Relaxed structures: I4/mcm TiSb2(112) on R-3m Ti5Al2C3(0001)

2 cells of TiSb2(112) on 13 of Ti5Al2C3(0001), with [1-31] along [52-70]; the film is strained by +1.2% and −0.3% in the plane and −0.1% along its normal. The learned potential PET-MAD placed the film on the substrate, for up to three pairs of terminations. DFT then relaxed up to 6 Å on each side of the interface, with the rest of the substrate held and the rest of the film rigid, and the same atoms of each slab alone.

The interface (26 Al, 39 C, 40 Sb and 85 Ti atoms), relaxed in r2SCAN+rVV10:
190
Lattice="-3.061 10.6034 0 -7.6524 -7.9526 0 0 0 40.32" pbc="T T F"
Al -7.647 -4.42 6.671
Al -4.586 -4.42 6.671
Al -9.177 -1.769 6.671
Al -6.116 -1.769 6.671
Al -3.056 -1.769 6.671
Al -7.647 0.882 6.671
Al -4.586 0.882 6.671
Al -1.525 0.882 6.671
Al -9.177 3.533 6.671
Al -6.116 3.533 6.671
Al -3.055 3.533 6.671
Al -4.586 6.183 6.671
Al -3.056 8.834 6.671
Ti -6.121 -5.302 8.9
Ti -7.651 -2.651 8.9
Ti -4.59 -2.651 8.9
Ti -9.182 -0.001 8.9
Ti -6.121 -0.001 8.9
Ti -3.06 0 8.9
Ti -7.651 2.65 8.9
Ti -4.59 2.65 8.9
Ti -1.53 2.65 8.9
Ti -6.121 5.301 8.9
Ti -3.06 5.301 8.9
Ti -4.59 7.952 8.9
Ti -3.06 10.603 8.9
C -7.651 -6.186 10.061
C -6.121 -3.535 10.061
C -7.651 -0.884 10.061
C -4.59 -0.885 10.061
C -1.53 -0.884 10.061
C -9.182 1.766 10.061
C -6.121 1.766 10.061
C -3.06 1.766 10.061
C -7.651 4.417 10.061
C -4.59 4.417 10.061
C -1.53 4.417 10.061
C -6.121 7.068 10.061
C -3.06 7.068 10.061
Ti -7.652 -4.419 11.204
Ti -4.591 -4.419 11.204
Ti -9.182 -1.768 11.204
Ti -6.121 -1.768 11.204
Ti -3.06 -1.768 11.204
Ti -7.652 0.883 11.204
Ti -4.591 0.883 11.204
Ti -1.53 0.883 11.204
Ti -9.182 3.534 11.204
Ti -6.121 3.534 11.204
Ti -3.06 3.534 11.204
Ti -4.591 6.185 11.204
Ti -3.06 8.836 11.204
Al -6.122 -5.302 13.453
Al -7.652 -2.651 13.453
Al -4.591 -2.651 13.453
Al -9.183 0 13.453
Al -6.122 0 13.453
Al -3.061 0 13.453
Al 0 0 13.453
Al -7.652 2.651 13.453
Al -4.591 2.651 13.453
Al -1.53 2.651 13.453
Al -6.122 5.302 13.453
Al -3.061 5.302 13.453
Al -4.591 7.953 13.453
Ti -7.652 -4.418 15.736
Ti -4.591 -4.418 15.736
Ti -9.183 -1.767 15.736
Ti -6.122 -1.767 15.736
Ti -3.061 -1.767 15.736
Ti -7.652 0.884 15.736
Ti -4.591 0.884 15.736
Ti -1.53 0.884 15.736
Ti -9.183 3.534 15.736
Ti -6.122 3.534 15.736
Ti -3.061 3.534 15.736
Ti -4.591 6.185 15.736
Ti -3.061 8.836 15.736
C -7.648 -6.182 16.811
C -6.12 -3.534 16.821
C -7.648 -0.885 16.818
C -4.595 -0.884 16.814
C -1.53 -0.884 16.8
C -9.175 1.763 16.812
C -6.12 1.767 16.819
C -3.062 1.772 16.808
C -7.654 4.416 16.817
C -4.594 4.417 16.814
C -1.524 4.424 16.815
C -6.13 7.063 16.807
C -3.058 7.069 16.807
Ti -6.122 -5.302 18.115
Ti -4.599 -2.652 18.112
Ti -7.641 -2.643 18.117
Ti -9.168 -0.008 18.098
Ti -6.121 0.006 18.12
Ti -3.061 0 18.085
Ti -10.7 2.649 18.082
Ti -7.646 2.64 18.111
Ti -4.595 2.654 18.109
Ti -1.515 2.662 18.081
Ti -6.136 5.288 18.109
Ti -3.06 5.294 18.095
Ti -4.596 7.942 18.073
C -3.05 -1.771 19.344
C -4.619 6.167 19.345
C -7.637 -4.414 19.417
C -9.171 -1.76 19.417
C -6.111 -1.755 19.426
C -7.635 0.889 19.421
C -4.581 0.909 19.398
C -1.525 0.871 19.35
C -9.193 3.52 19.381
C -6.108 3.512 19.426
C -3.052 3.55 19.395
C -3.061 8.812 19.373
C -4.602 -4.432 19.454
Ti -7.685 -6.217 20.449
Ti -1.506 -0.886 20.4
Ti -9.186 1.733 20.448
Ti -2.998 1.803 20.41
Ti -3.107 7.035 20.409
Ti -6.098 7.072 20.432
Ti -6.131 -3.519 20.52
Ti -7.64 -0.861 20.51
Ti -4.558 -0.847 20.454
Ti -6.111 1.759 20.544
Ti -7.682 4.353 20.485
Ti -4.587 4.446 20.486
Ti -1.52 4.409 20.474
Sb -2.887 -1.738 22.612
Sb -6.284 -5.5 22.66
Sb -9.73 -0.011 22.737
Sb -7.829 -2.438 22.824
Sb -4.109 1.618 22.885
Sb -6.069 3.893 22.858
Sb -0.715 0.269 23.104
Ti -1.569 2.992 23.071
Ti -4.662 6.362 23.092
Ti -5.459 -1.01 23.237
Ti -8.513 2.508 23.16
Sb -4.608 -3.721 23.967
Sb -7.064 0.683 24.8
Sb -3.201 4.638 24.756
Ti -9.854 1.21 25.482
Ti -2.591 1.866 25.493
Ti -6.001 5.173 25.53
Sb -7.671 -4.765 25.585
Ti -6.433 -2.102 25.569
Sb -3.822 -0.759 25.639
Sb -4.758 7.825 25.575
Sb -8.636 3.825 25.653
Sb -9.197 -1.544 26.297
Sb -5.352 2.425 26.306
Sb -0.811 0.247 27.205
Sb -4.659 -3.743 27.314
Ti -7.432 -3.168 28.005
Sb -6.199 -0.529 28.007
Ti -3.606 0.808 28.005
Sb -8.277 1.48 28.003
Sb -2.373 3.448 28.007
Ti -7.045 4.121 28.006
Sb -4.451 5.456 28.003
Ti -3.218 8.097 28.006
Sb -6.761 -5.918 28.759
Sb -2.935 -1.941 28.759
Sb -9.13 -1.489 29.761
Sb -5.304 2.488 29.761
Sb -6.853 5.678 30.445
Sb -3.027 9.655 30.445
Ti -8.452 -4.258 30.454
Sb -5.883 -2.92 30.453
Ti -4.626 -0.282 30.454
Sb -2.057 1.056 30.453
Ti -8.097 3.063 30.454
Ti -4.271 7.039 30.454
Sb -7.397 0.313 31.243
Sb -3.571 4.289 31.243
Sb -6.644 -5.8 32.344
Sb -2.818 -1.823 32.344
Ti -5.691 -1.325 32.784
Ti -9.104 1.951 32.782
Ti -1.864 2.651 32.784
Ti -5.278 5.928 32.782
Sb -8.291 -2.744 33.057
Sb -4.465 1.232 33.057
Sb -6.599 3.267 33.06
Sb -2.772 7.243 33.06
Sb -4.64 -3.712 33.706
Sb -0.813 0.264 33.706

The strained slab of I4/mcm TiSb2(112) alone (40 Sb and 20 Ti atoms), relaxed in r2SCAN+rVV10:
60
Lattice="-3.061 10.6034 0 -7.6524 -7.9526 0 0 0 25.6" pbc="T T F"
Sb -6.721 -5.974 7.127
Sb -2.895 -1.998 7.127
Sb -7.845 -2.358 7.713
Sb -4.019 1.619 7.712
Sb -6.135 3.643 7.718
Sb -2.309 7.62 7.718
Ti -5.38 -1.056 8.008
Ti -8.752 2.182 8.007
Ti -1.554 2.92 8.008
Ti -4.926 6.158 8.007
Sb -4.747 -3.917 8.448
Sb -0.921 0.059 8.449
Sb -7.059 0.571 9.568
Sb -3.233 4.547 9.568
Ti -6.371 -2.202 10.35
Ti -9.854 1.145 10.35
Ti -2.545 1.774 10.35
Ti -6.028 5.121 10.35
Sb -7.601 -4.818 10.377
Sb -3.775 -0.842 10.377
Sb -8.596 3.79 10.377
Sb -4.77 7.767 10.377
Sb -9.166 -1.623 11.064
Sb -5.34 2.353 11.064
Sb -4.628 -3.797 12.079
Sb -0.802 0.179 12.079
Ti -7.408 -3.237 12.8
Sb -6.175 -0.597 12.801
Ti -3.582 0.739 12.8
Sb -8.254 1.411 12.797
Sb -2.349 3.379 12.801
Ti -7.021 4.052 12.8
Sb -4.428 5.388 12.797
Ti -3.195 8.028 12.8
Sb -6.738 -5.986 13.554
Sb -2.912 -2.01 13.554
Sb -9.107 -1.557 14.555
Sb -5.28 2.419 14.555
Ti -8.429 -4.327 15.249
Sb -5.86 -2.989 15.247
Ti -4.603 -0.351 15.249
Sb -2.034 0.987 15.247
Ti -8.073 2.994 15.249
Sb -6.83 5.61 15.239
Ti -4.247 6.97 15.249
Sb -3.003 9.586 15.239
Sb -7.374 0.244 16.038
Sb -3.548 4.22 16.038
Sb -6.62 -5.868 17.139
Sb -2.794 -1.892 17.139
Ti -5.667 -1.394 17.578
Ti -9.08 1.883 17.577
Ti -1.841 2.583 17.578
Ti -5.254 5.859 17.577
Sb -8.268 -2.813 17.852
Sb -4.442 1.163 17.852
Sb -6.575 3.198 17.855
Sb -2.749 7.174 17.855
Sb -4.616 -3.781 18.501
Sb -0.79 0.195 18.501

The interface (26 Al, 39 C, 40 Sb and 85 Ti atoms), relaxed in r2SCAN+rVV10:
190
Lattice="-3.061 10.6034 0 -7.6524 -7.9526 0 0 0 40.32" pbc="T T F"
Al -7.647 -4.42 6.797
Al -4.586 -4.42 6.797
Al -9.177 -1.769 6.797
Al -6.116 -1.769 6.797
Al -3.056 -1.769 6.797
Al -7.647 0.882 6.797
Al -4.586 0.882 6.797
Al -1.525 0.882 6.797
Al -9.177 3.533 6.797
Al -6.116 3.533 6.797
Al -3.055 3.533 6.797
Al -4.586 6.183 6.797
Al -3.056 8.834 6.797
Ti -6.121 -5.302 9.026
Ti -7.651 -2.651 9.026
Ti -4.59 -2.651 9.026
Ti -9.182 -0.001 9.026
Ti -6.121 -0.001 9.026
Ti -3.06 0 9.026
Ti -7.651 2.65 9.026
Ti -4.59 2.65 9.026
Ti -1.53 2.65 9.026
Ti -6.121 5.301 9.026
Ti -3.06 5.301 9.026
Ti -4.59 7.952 9.026
Ti -3.06 10.603 9.026
C -7.651 -6.186 10.187
C -6.121 -3.535 10.187
C -7.651 -0.884 10.187
C -4.59 -0.885 10.187
C -1.53 -0.884 10.187
C -9.182 1.766 10.187
C -6.121 1.766 10.187
C -3.06 1.766 10.187
C -7.651 4.417 10.187
C -4.59 4.417 10.187
C -1.53 4.417 10.187
C -6.121 7.068 10.187
C -3.06 7.068 10.187
Ti -7.652 -4.419 11.33
Ti -4.591 -4.419 11.33
Ti -9.182 -1.768 11.33
Ti -6.121 -1.768 11.33
Ti -3.06 -1.768 11.33
Ti -7.652 0.883 11.33
Ti -4.591 0.883 11.33
Ti -1.53 0.883 11.33
Ti -9.182 3.534 11.33
Ti -6.121 3.534 11.33
Ti -3.06 3.534 11.33
Ti -4.591 6.185 11.33
Ti -3.06 8.836 11.33
Al -6.122 -5.302 13.579
Al -7.652 -2.651 13.579
Al -4.591 -2.651 13.579
Al -9.183 0 13.579
Al -6.122 0 13.579
Al -3.061 0 13.579
Al 0 0 13.579
Al -7.652 2.651 13.579
Al -4.591 2.651 13.579
Al -1.53 2.651 13.579
Al -6.122 5.302 13.579
Al -3.061 5.302 13.579
Al -4.591 7.953 13.579
Ti -7.652 -4.418 15.863
Ti -4.591 -4.418 15.863
Ti -9.183 -1.767 15.863
Ti -6.122 -1.767 15.863
Ti -3.061 -1.767 15.863
Ti -7.652 0.884 15.863
Ti -4.591 0.884 15.863
Ti -1.53 0.884 15.863
Ti -9.183 3.534 15.863
Ti -6.122 3.534 15.863
Ti -3.061 3.534 15.863
Ti -4.591 6.185 15.863
Ti -3.061 8.836 15.863
C -7.654 -6.187 16.938
C -6.121 -3.532 16.934
C -7.652 -0.877 16.941
C -4.592 -0.882 16.945
C -1.533 -0.882 16.946
C -9.184 1.769 16.943
C -6.122 1.768 16.942
C -3.059 1.763 16.944
C -7.653 4.418 16.933
C -4.588 4.42 16.932
C -1.53 4.422 16.932
C -6.121 7.071 16.937
C -3.057 7.078 16.936
Ti -6.124 -5.299 18.214
Ti -7.64 -2.642 18.221
Ti -4.586 -2.649 18.236
Ti -9.176 0.013 18.237
Ti -6.116 0.005 18.235
Ti -3.065 -0.001 18.241
Ti -0.009 -0.002 18.239
Ti -7.658 2.645 18.23
Ti -4.588 2.646 18.216
Ti -1.529 2.644 18.218
Ti -6.118 5.308 18.216
Ti -3.054 5.317 18.209
Ti -4.598 7.961 18.238
C -7.645 -4.412 19.465
C -4.599 -4.411 19.499
C -6.12 -1.781 19.517
C -3.071 -1.779 19.543
C -9.153 -1.745 19.527
C -7.659 0.886 19.549
C -4.579 0.885 19.541
C -9.192 3.529 19.521
C -6.128 3.542 19.505
C -3.04 3.544 19.491
C -4.572 6.201 19.474
C -3.076 8.847 19.535
C -1.534 0.882 19.571
Ti -4.57 4.412 20.522
Ti -1.522 4.429 20.53
Ti -7.636 -6.158 20.566
Ti -6.124 -3.552 20.599
Ti -7.597 -0.871 20.622
Ti -4.615 -0.907 20.61
Ti -1.577 -0.891 20.635
Ti -9.214 1.774 20.624
Ti -6.11 1.787 20.597
Ti -3.069 1.796 20.605
Ti -7.662 4.435 20.566
Ti -6.127 7.024 20.612
Ti -3.024 7.088 20.569
Sb -4.473 6.073 22.632
Sb -7.951 -4.443 22.744
Sb -7.642 2.677 22.671
Sb -3.299 0.069 22.841
Sb -4.597 2.851 22.917
Sb -5.761 -2.074 23.099
Sb -7.544 5.877 23.087
Sb -8.909 -0.744 23.15
Sb -3.274 9.37 23.175
Ti -6.247 0.548 23.531
Ti -6.691 -6.621 23.641
Ti -2.824 -2.484 23.566
Ti -2.57 4.56 23.734
Sb -1.87 1.739 24.602
Sb -8.168 2.053 25.512
Sb -4.405 6.111 25.534
Ti -4.091 -3.927 26.03
Ti -7.485 -0.651 25.982
Ti -0.19 0.016 26.032
Sb -4.903 0.697 26.029
Sb -6.622 -5.233 26.095
Sb -8.714 -3.229 26.098
Sb -2.841 -1.3 26.078
Ti -3.687 3.348 26.068
Sb -6.442 3.936 26.753
Sb -2.584 7.901 26.819
Sb -5.752 -2.259 27.764
Sb -1.926 1.717 27.764
Ti -5.091 -5.023 28.51
Ti -8.539 -1.709 28.509
Ti -1.264 -1.047 28.51
Sb -7.306 0.931 28.511
Ti -4.713 2.268 28.509
Sb -9.384 2.94 28.507
Sb -3.48 4.907 28.511
Sb -5.558 6.916 28.507
Sb -7.867 -4.457 29.254
Sb -4.041 -0.48 29.254
Sb -6.397 3.962 30.245
Sb -2.571 7.938 30.245
Ti -6.154 -6.083 30.96
Sb -4.919 -3.474 30.993
Ti -2.328 -2.107 30.96
Sb -6.996 -1.48 30.999
Sb -1.093 0.503 30.993
Ti -5.734 1.169 30.96
Sb -3.17 2.497 30.999
Ti -1.908 5.145 30.96
Sb -8.476 1.802 31.699
Sb -4.649 5.778 31.699
Sb -8.051 -4.653 32.833
Sb -4.224 -0.677 32.833
Ti -7.064 -7.159 33.244
Ti -3.238 -3.183 33.244
Ti -6.767 0.22 33.243
Ti -2.941 4.196 33.243
Sb -9.313 -1.254 33.563
Sb -5.487 2.722 33.563
Sb -7.685 4.824 33.565
Sb -3.859 8.8 33.565

The strained slab of I4/mcm TiSb2(112) alone (40 Sb and 20 Ti atoms), relaxed in r2SCAN+rVV10:
60
Lattice="-3.061 10.6034 0 -7.6524 -7.9526 0 0 0 25.6" pbc="T T F"
Sb -8.344 1.931 7.224
Sb -4.518 5.907 7.223
Sb -7.852 -4.449 7.704
Sb -4.027 -0.473 7.703
Sb -9.01 -0.904 8.525
Sb -5.184 3.071 8.525
Sb -7.337 5.138 8.525
Sb -3.511 9.114 8.525
Ti -6.867 -6.895 8.604
Ti -3.04 -2.918 8.604
Ti -6.513 0.428 8.611
Ti -2.687 4.405 8.611
Sb -5.866 -2.378 9.056
Sb -2.039 1.598 9.056
Sb -8.193 2.099 10.308
Sb -4.366 6.076 10.308
Sb -6.625 -5.249 10.985
Ti -4.059 -3.918 11.034
Sb -8.702 -3.247 10.991
Sb -2.799 -1.273 10.985
Ti -7.467 -0.635 11.035
Ti -0.233 0.058 11.034
Sb -4.876 0.73 10.991
Ti -3.64 3.342 11.035
Sb -6.42 3.932 11.786
Sb -2.594 7.908 11.786
Sb -5.721 -2.223 12.718
Sb -1.895 1.753 12.718
Ti -5.06 -4.987 13.464
Ti -8.508 -1.673 13.463
Ti -1.233 -1.011 13.464
Sb -7.275 0.967 13.465
Ti -4.682 2.303 13.463
Sb -9.353 2.975 13.461
Sb -3.449 4.943 13.465
Sb -5.527 6.952 13.461
Sb -7.836 -4.421 14.209
Sb -4.01 -0.444 14.209
Sb -6.366 3.998 15.2
Sb -2.54 7.974 15.2
Ti -6.123 -6.047 15.914
Sb -4.888 -3.438 15.947
Ti -2.296 -2.071 15.914
Sb -1.062 0.538 15.947
Ti -5.703 1.205 15.915
Ti -1.877 5.181 15.915
Sb -6.965 -1.444 15.953
Sb -3.139 2.532 15.953
Sb -8.445 1.838 16.653
Sb -4.618 5.814 16.653
Sb -8.02 -4.617 17.787
Sb -4.193 -0.641 17.787
Ti -7.033 -7.123 18.199
Ti -3.207 -3.147 18.199
Ti -6.736 0.255 18.197
Ti -2.91 4.232 18.197
Sb -9.282 -1.218 18.518
Sb -5.456 2.758 18.518
Sb -7.654 4.859 18.519
Sb -3.828 8.835 18.519

The interface (26 Al, 39 C, 40 Sb and 85 Ti atoms), relaxed in r2SCAN+rVV10:
190
Lattice="-3.061 10.6034 0 -7.6524 -7.9526 0 0 0 43.2" pbc="T T F"
Al -7.647 -4.42 7.58
Al -4.586 -4.42 7.58
Al -9.177 -1.769 7.58
Al -6.116 -1.769 7.58
Al -3.056 -1.769 7.58
Al -7.647 0.882 7.58
Al -4.586 0.882 7.58
Al -1.525 0.882 7.58
Al -9.177 3.533 7.58
Al -6.116 3.533 7.58
Al -3.055 3.533 7.58
Al -4.586 6.183 7.58
Al -3.056 8.834 7.58
Ti -6.121 -5.302 9.809
Ti -7.651 -2.651 9.809
Ti -4.59 -2.651 9.809
Ti -9.182 -0.001 9.809
Ti -6.121 -0.001 9.809
Ti -3.06 0 9.809
Ti -7.651 2.65 9.809
Ti -4.59 2.65 9.809
Ti -1.53 2.65 9.809
Ti -6.121 5.301 9.809
Ti -3.06 5.301 9.809
Ti -4.59 7.952 9.809
Ti -3.06 10.603 9.809
C -7.651 -6.186 10.97
C -6.121 -3.535 10.97
C -7.651 -0.884 10.97
C -4.59 -0.885 10.97
C -1.53 -0.884 10.97
C -9.182 1.766 10.97
C -6.121 1.766 10.97
C -3.06 1.766 10.97
C -7.651 4.417 10.97
C -4.59 4.417 10.97
C -1.53 4.417 10.97
C -6.121 7.068 10.97
C -3.06 7.068 10.97
Ti -7.652 -4.419 12.114
Ti -4.591 -4.419 12.114
Ti -9.182 -1.768 12.114
Ti -6.121 -1.768 12.114
Ti -3.06 -1.768 12.114
Ti -7.652 0.883 12.114
Ti -4.591 0.883 12.114
Ti -1.53 0.883 12.114
Ti -9.182 3.534 12.114
Ti -6.121 3.534 12.114
Ti -3.06 3.534 12.114
Ti -4.591 6.185 12.114
Ti -3.06 8.836 12.114
Al -6.122 -5.302 14.363
Al -7.652 -2.651 14.363
Al -4.591 -2.651 14.363
Al -9.183 0 14.363
Al -6.122 0 14.363
Al -3.061 0 14.363
Al 0 0 14.363
Al -7.652 2.651 14.363
Al -4.591 2.651 14.363
Al -1.53 2.651 14.363
Al -6.122 5.302 14.363
Al -3.061 5.302 14.363
Al -4.591 7.953 14.363
Ti -7.652 -4.418 16.646
Ti -4.591 -4.418 16.646
Ti -9.183 -1.767 16.646
Ti -6.122 -1.767 16.646
Ti -3.061 -1.767 16.646
Ti -7.652 0.884 16.646
Ti -4.591 0.884 16.646
Ti -1.53 0.884 16.646
Ti -9.183 3.534 16.646
Ti -6.122 3.534 16.646
Ti -3.061 3.534 16.646
Ti -4.591 6.185 16.646
Ti -3.061 8.836 16.646
C -7.65 -6.186 17.72
C -6.118 -3.529 17.72
C -7.66 -0.883 17.721
C -4.591 -0.884 17.721
C -1.529 -0.888 17.728
C -9.186 1.767 17.723
C -6.122 1.769 17.716
C -3.061 1.766 17.718
C -7.645 4.424 17.718
C -4.59 4.424 17.725
C -1.537 4.422 17.729
C -6.113 7.072 17.733
C -3.067 7.069 17.734
Ti -6.117 -5.303 18.991
Ti -7.659 -2.654 18.995
Ti -4.581 -2.646 19.007
Ti -9.203 0.007 19.012
Ti -6.125 0.005 18.995
Ti -3.054 -0.006 19.002
Ti -1.527 2.645 18.99
Ti -10.709 2.652 19.014
Ti -7.649 2.65 18.987
Ti -4.592 2.65 19.004
Ti -6.103 5.312 19.021
Ti -3.074 5.308 19.029
Ti -4.583 7.958 19.054
C -7.638 -4.409 20.281
C -4.572 -4.393 20.295
C -9.21 -1.776 20.332
C -6.122 -1.764 20.329
C -3.06 -1.763 20.322
C -7.666 0.877 20.27
C -4.607 0.872 20.281
C -1.511 0.881 20.292
C -9.177 3.548 20.275
C -6.104 3.527 20.283
C -3.076 3.539 20.302
C -4.596 6.199 20.42
C -3.053 8.837 20.37
Ti -6.112 -3.555 21.331
Ti -7.668 -0.872 21.293
Ti -4.593 -0.862 21.348
Ti -3.06 1.746 21.327
Ti -7.637 4.392 21.312
Ti -7.643 -6.143 21.366
Ti -1.508 -0.826 21.41
Ti -9.15 1.806 21.382
Ti -6.16 1.788 21.366
Ti -4.589 4.384 21.422
Ti -1.538 4.352 21.356
Ti -6.156 7.108 21.434
Ti -3.015 7.056 21.468
Sb -5.505 -4.917 23.6
Sb -4.635 2.204 23.554
Sb -3.075 -0.88 23.695
Sb -8.221 0.262 23.656
Ti -1.751 2.29 23.724
Sb -10.398 2.865 23.679
Ti -7.465 3.03 23.846
Sb -2.74 5.094 23.753
Sb -5.242 7.2 25.732
Ti -2.376 7.271 25.818
Sb -7.474 -2.09 25.851
Ti -4.69 -1.824 25.857
Sb -6.051 4.361 25.936
Ti -3.544 2.926 26.012
Ti -8.972 4.135 25.979
Sb -8.298 -4.879 26.064
Sb -5.395 0.786 26.483
Sb -2.958 9.932 26.558
Sb -5.19 -4.157 27.562
Sb -2.909 5.125 27.644
Sb -3.128 -1.26 28.247
Sb -8.482 0.043 28.263
Sb -2.488 1.546 28.335
Sb -7.826 2.872 28.332
Ti -3.781 7.772 28.348
Ti -7.24 -6.152 28.385
Ti -6.042 -1.485 28.376
Ti -4.945 3.133 28.366
Sb -8.129 -3.435 29.115
Sb -5.858 5.842 29.087
Sb -5.453 0.795 30.055
Sb -3.157 10.073 30.055
Sb -5.744 -5.537 30.77
Sb -5.086 -2.728 30.831
Ti -7.539 -1.183 30.8
Ti -0.99 2.186 30.792
Ti -6.346 3.511 30.792
Sb -3.448 3.741 30.77
Sb -2.791 6.55 30.831
Ti -5.243 8.095 30.8
Sb -3.043 0.172 31.509
Sb -8.4 1.497 31.509
Sb -8.004 -3.483 32.726
Sb -5.708 5.795 32.726
Sb -7.646 -7.096 33.165
Sb -5.351 2.182 33.165
Ti -2.46 2.442 33.157
Ti -7.817 3.767 33.157
Ti -3.594 -2.08 33.266
Ti -8.951 -0.754 33.266
Sb -6.103 -0.611 33.305
Sb -3.808 8.667 33.305
Sb -5.416 -4.149 34.145
Sb -3.121 5.129 34.145
Sb -3.273 0.125 35.063
Sb -8.629 1.451 35.063
Ti -3.727 2.74 35.434
Ti -9.084 4.066 35.434
Sb -1.099 2.054 35.813
Sb -6.456 3.38 35.813

The strained slab of I4/mcm TiSb2(112) alone (40 Sb and 20 Ti atoms), relaxed in r2SCAN+rVV10:
60
Lattice="-3.061 10.6034 0 -7.6524 -7.9526 0 0 0 25.6" pbc="T T F"
Sb -7.128 -6.215 6.52
Sb -4.832 3.063 6.52
Ti -2.22 2.423 6.9
Ti -7.577 3.749 6.9
Sb -5.013 -4.245 7.249
Sb -2.718 5.033 7.249
Sb -2.873 0.03 8.211
Sb -8.23 1.355 8.211
Sb -7.552 -2.177 9.076
Ti -4.73 -2.06 9.082
Sb -5.256 7.101 9.076
Ti -2.435 7.218 9.082
Sb -8.289 -4.973 9.214
Ti -3.506 2.762 9.194
Ti -8.863 4.087 9.194
Sb -5.993 4.305 9.214
Sb -5.598 0.677 9.607
Sb -3.302 9.955 9.607
Sb -5.197 -4.3 10.873
Sb -2.901 4.978 10.873
Sb -3.178 -1.404 11.544
Sb -8.535 -0.079 11.544
Ti -7.265 -6.299 11.586
Ti -6.074 -1.599 11.577
Sb -2.51 1.409 11.578
Sb -7.866 2.734 11.578
Ti -4.969 2.979 11.586
Ti -3.779 7.679 11.577
Sb -8.123 -3.583 12.335
Sb -5.827 5.695 12.335
Sb -5.455 0.655 13.3
Sb -3.159 9.933 13.3
Sb -5.746 -5.678 14.016
Ti -7.541 -1.323 14.046
Ti -0.992 2.045 14.038
Ti -6.348 3.371 14.038
Sb -3.45 3.6 14.016
Ti -5.245 7.955 14.046
Sb -5.088 -2.868 14.077
Sb -2.793 6.41 14.077
Sb -3.045 0.031 14.755
Sb -8.402 1.357 14.755
Sb -8.006 -3.624 15.972
Sb -5.71 5.654 15.972
Sb -7.648 -7.236 16.411
Sb -5.353 2.042 16.411
Ti -2.462 2.301 16.403
Ti -7.819 3.627 16.403
Ti -3.596 -2.22 16.512
Ti -8.953 -0.895 16.512
Sb -6.105 -0.751 16.551
Sb -3.809 8.527 16.551
Sb -5.418 -4.289 17.391
Sb -3.123 4.989 17.391
Sb -3.275 -0.015 18.308
Sb -8.631 1.31 18.308
Ti -3.729 2.6 18.679
Ti -9.086 3.925 18.679
Sb -1.101 1.914 19.059
Sb -6.458 3.24 19.059
